Relaxed structures: Fm-3m TaC(100) on P-6m2 WC(10-10)

8 cells of TaC(100) on 9 of WC(10-10), with [010] along [0001]; the film is strained by −2.2% and −4.6% in the plane and +0.9% along its normal. The learned potential PET-MAD placed the film on the substrate, for up to three pairs of terminations. DFT then relaxed up to 6 Å on each side of the interface, with the rest of the substrate held and the rest of the film rigid, and the same atoms of each slab alone.

The interface (93 C, 48 Ta and 45 W atoms), relaxed in r2SCAN+rVV10:
186
Lattice="8.4986 0 0 0 8.7147 0 0 0 38.4" pbc="T T F"
W 2.83 0 6.983
W 5.663 0 6.983
W 8.496 0 6.983
W 2.83 2.904 6.983
W 5.663 2.904 6.983
W 8.496 2.904 6.983
W 2.83 5.809 6.983
W 5.663 5.809 6.983
W 8.496 5.809 6.983
C 1.413 1.452 7.709
C 4.246 1.452 7.709
C 7.079 1.452 7.709
C 1.413 4.357 7.709
C 4.246 4.357 7.709
C 7.079 4.357 7.709
C 1.413 7.262 7.709
C 4.246 7.262 7.709
C 7.079 7.262 7.709
W 2.831 1.452 9.414
W 5.664 1.452 9.414
W 8.497 1.452 9.414
W 2.831 4.357 9.414
W 5.664 4.357 9.414
W 8.497 4.357 9.414
W 2.831 7.262 9.414
W 5.664 7.262 9.414
W 8.497 7.262 9.414
C 1.411 0 10.27
C 4.244 0 10.27
C 7.077 0 10.27
C 1.411 2.905 10.27
C 4.244 2.905 10.27
C 7.077 2.905 10.27
C 1.411 5.81 10.27
C 4.244 5.81 10.27
C 7.077 5.81 10.27
W 0 0 11.944
W 2.833 0 11.944
W 5.666 0 11.944
W 0 2.905 11.944
W 2.833 2.905 11.944
W 5.666 2.905 11.944
W 0 5.81 11.944
W 2.833 5.81 11.944
W 5.666 5.81 11.944
C 1.416 1.452 12.782
C 4.249 1.452 12.782
C 7.082 1.452 12.782
C 1.416 4.357 12.782
C 4.249 4.357 12.782
C 7.082 4.357 12.782
C 1.416 7.262 12.782
C 4.249 7.262 12.782
C 7.082 7.262 12.782
W 0.001 1.452 14.46
W 2.833 1.454 14.458
W 5.665 1.452 14.46
W 0.001 4.358 14.46
W 2.833 4.356 14.458
W 5.665 4.358 14.46
W 2.833 7.262 14.454
W 5.667 7.262 14.464
W 8.497 7.262 14.464
C 1.41 0.004 15.302
C 4.256 0.004 15.302
C 7.082 0 15.301
C 1.414 2.905 15.288
C 4.252 2.905 15.288
C 7.082 2.905 15.287
C 1.41 5.806 15.302
C 4.256 5.806 15.302
C 7.082 5.809 15.301
W 2.833 2.905 16.934
W 0.009 0.015 16.974
W 5.657 0.015 16.974
W 0.006 2.905 16.969
W 5.66 2.905 16.969
W 0.009 5.795 16.974
W 2.833 5.813 16.976
W 5.657 5.795 16.974
W 2.833 8.712 16.976
C 7.082 7.262 17.623
C 7.082 1.421 17.748
C 7.082 4.388 17.748
C 1.387 7.262 17.73
C 4.279 7.262 17.73
C 1.464 1.502 17.797
C 4.202 1.502 17.797
C 1.464 4.307 17.797
C 4.202 4.307 17.797
C 7.082 7.261 19.067
Ta 2.833 0.778 19.658
Ta 0.753 2.903 19.669
Ta 4.914 2.903 19.669
Ta 2.833 5.029 19.659
Ta 7.083 0.752 19.963
Ta 7.083 5.054 19.962
Ta 0.721 7.261 19.978
Ta 4.946 7.261 19.979
C 0.716 0.729 20.117
C 4.95 0.73 20.117
C 2.833 2.903 20.088
C 7.083 2.903 20.126
C 0.716 5.077 20.117
C 4.95 5.077 20.117
C 2.833 7.261 20.113
Ta 0.712 0.725 22.314
C 2.833 0.732 22.259
Ta 4.955 0.725 22.315
C 7.083 0.724 22.256
C 0.714 2.903 22.261
C 4.953 2.903 22.261
Ta 7.083 2.903 22.265
Ta 0.712 5.081 22.314
C 2.833 5.075 22.259
Ta 4.955 5.081 22.314
C 7.083 5.082 22.257
C 0.705 7.261 22.252
Ta 2.833 7.261 22.266
C 4.962 7.261 22.252
Ta 2.833 2.903 22.35
Ta 7.083 7.261 22.412
Ta 7.083 0.732 24.504
Ta 7.083 5.075 24.505
Ta 0.722 7.261 24.506
Ta 4.945 7.261 24.506
C 0.709 0.727 24.612
Ta 2.833 0.734 24.556
C 4.958 0.727 24.612
Ta 0.71 2.903 24.558
C 2.833 2.903 24.612
Ta 4.957 2.903 24.558
C 7.083 2.903 24.622
C 0.709 5.08 24.612
Ta 2.833 5.073 24.556
C 4.957 5.08 24.612
C 2.833 7.261 24.618
C 7.083 7.261 24.59
Ta 0.709 0.725 26.862
C 2.833 0.725 26.863
Ta 4.958 0.725 26.862
C 7.082 0.725 26.863
C 0.708 2.903 26.863
Ta 2.834 2.903 26.862
C 4.957 2.903 26.863
Ta 7.083 2.903 26.862
Ta 0.709 5.082 26.862
C 2.833 5.082 26.863
Ta 4.958 5.082 26.862
C 7.082 5.082 26.863
C 0.708 7.261 26.863
Ta 2.834 7.261 26.862
C 4.957 7.261 26.863
Ta 7.083 7.261 26.862
C 0.705 0.727 29.136
Ta 2.831 0.727 29.055
C 4.954 0.727 29.136
Ta 7.081 0.727 29.055
Ta 0.707 2.905 29.055
C 2.829 2.905 29.136
Ta 4.956 2.905 29.055
C 7.079 2.905 29.136
C 0.705 5.084 29.136
Ta 2.831 5.084 29.055
C 4.954 5.084 29.136
Ta 7.081 5.084 29.055
Ta 0.707 7.263 29.055
C 2.829 7.263 29.136
Ta 4.956 7.263 29.055
C 7.079 7.263 29.136
Ta 0.711 0.731 31.216
Ta 4.96 0.731 31.216
Ta 2.836 2.909 31.216
Ta 7.085 2.909 31.216
Ta 0.711 5.088 31.216
Ta 4.96 5.088 31.216
Ta 2.836 7.267 31.216
Ta 7.085 7.267 31.216
C 2.836 0.73 31.477
C 7.085 0.73 31.477
C 0.711 2.908 31.477
C 4.96 2.908 31.477
C 2.836 5.087 31.477
C 7.085 5.087 31.477
C 0.711 7.266 31.477
C 4.96 7.266 31.477

The strained slab of Fm-3m TaC(100) alone (48 C and 48 Ta atoms), relaxed in r2SCAN+rVV10:
96
Lattice="8.4986 0 0 0 8.7147 0 0 0 25.6" pbc="T T F"
C 0.711 0.716 7.044
C 4.96 0.716 7.044
C 2.836 2.895 7.044
C 7.085 2.895 7.044
C 0.711 5.073 7.044
C 4.96 5.073 7.044
C 2.836 7.252 7.044
C 7.085 7.252 7.044
Ta 2.836 0.716 7.269
Ta 7.085 0.716 7.269
Ta 0.711 2.895 7.269
Ta 4.96 2.895 7.269
Ta 2.836 5.073 7.269
Ta 7.085 5.073 7.269
Ta 0.711 7.252 7.269
Ta 4.96 7.252 7.269
C 2.835 0.716 9.353
C 7.084 0.716 9.353
C 0.71 2.894 9.353
C 4.96 2.894 9.353
C 2.835 5.073 9.353
C 7.084 5.073 9.353
C 0.71 7.252 9.353
C 4.96 7.252 9.353
Ta 0.71 0.716 9.456
Ta 4.96 0.716 9.456
Ta 2.835 2.895 9.456
Ta 7.085 2.895 9.456
Ta 0.71 5.073 9.456
Ta 4.96 5.073 9.456
Ta 2.835 7.252 9.456
Ta 7.085 7.252 9.456
Ta 2.836 0.717 11.605
Ta 7.085 0.717 11.605
Ta 0.712 2.895 11.605
Ta 4.961 2.895 11.605
Ta 2.836 5.074 11.605
Ta 7.085 5.074 11.605
Ta 0.712 7.253 11.605
Ta 4.961 7.253 11.605
C 0.712 0.717 11.699
C 4.961 0.716 11.699
C 2.837 2.895 11.699
C 7.086 2.895 11.699
C 0.712 5.074 11.699
C 4.961 5.074 11.699
C 2.837 7.253 11.699
C 7.086 7.253 11.699
Ta 0.711 0.716 13.93
C 2.835 0.716 13.931
Ta 4.96 0.716 13.93
C 7.084 0.716 13.931
C 0.71 2.894 13.931
Ta 2.836 2.894 13.93
C 4.959 2.894 13.931
Ta 7.085 2.894 13.93
Ta 0.711 5.073 13.93
C 2.835 5.073 13.931
Ta 4.96 5.073 13.93
C 7.084 5.073 13.931
C 0.71 7.252 13.931
Ta 2.836 7.252 13.93
C 4.959 7.252 13.931
Ta 7.085 7.252 13.93
Ta 2.833 0.718 16.123
Ta 7.083 0.718 16.123
Ta 0.709 2.896 16.123
Ta 4.958 2.896 16.123
Ta 2.833 5.075 16.123
Ta 7.083 5.075 16.123
Ta 0.709 7.254 16.123
Ta 4.958 7.254 16.123
C 0.707 0.718 16.204
C 4.956 0.718 16.204
C 2.831 2.897 16.204
C 7.081 2.897 16.204
C 0.707 5.075 16.204
C 4.956 5.075 16.204
C 2.831 7.254 16.204
C 7.081 7.254 16.204
Ta 0.713 0.722 18.284
Ta 4.963 0.722 18.284
Ta 2.838 2.901 18.284
Ta 7.087 2.901 18.284
Ta 0.713 5.079 18.284
Ta 4.963 5.079 18.284
Ta 2.838 7.258 18.284
Ta 7.087 7.258 18.284
C 2.838 0.721 18.545
C 7.087 0.721 18.545
C 0.713 2.9 18.545
C 4.962 2.9 18.545
C 2.838 5.078 18.545
C 7.087 5.078 18.545
C 0.713 7.257 18.545
C 4.962 7.257 18.545
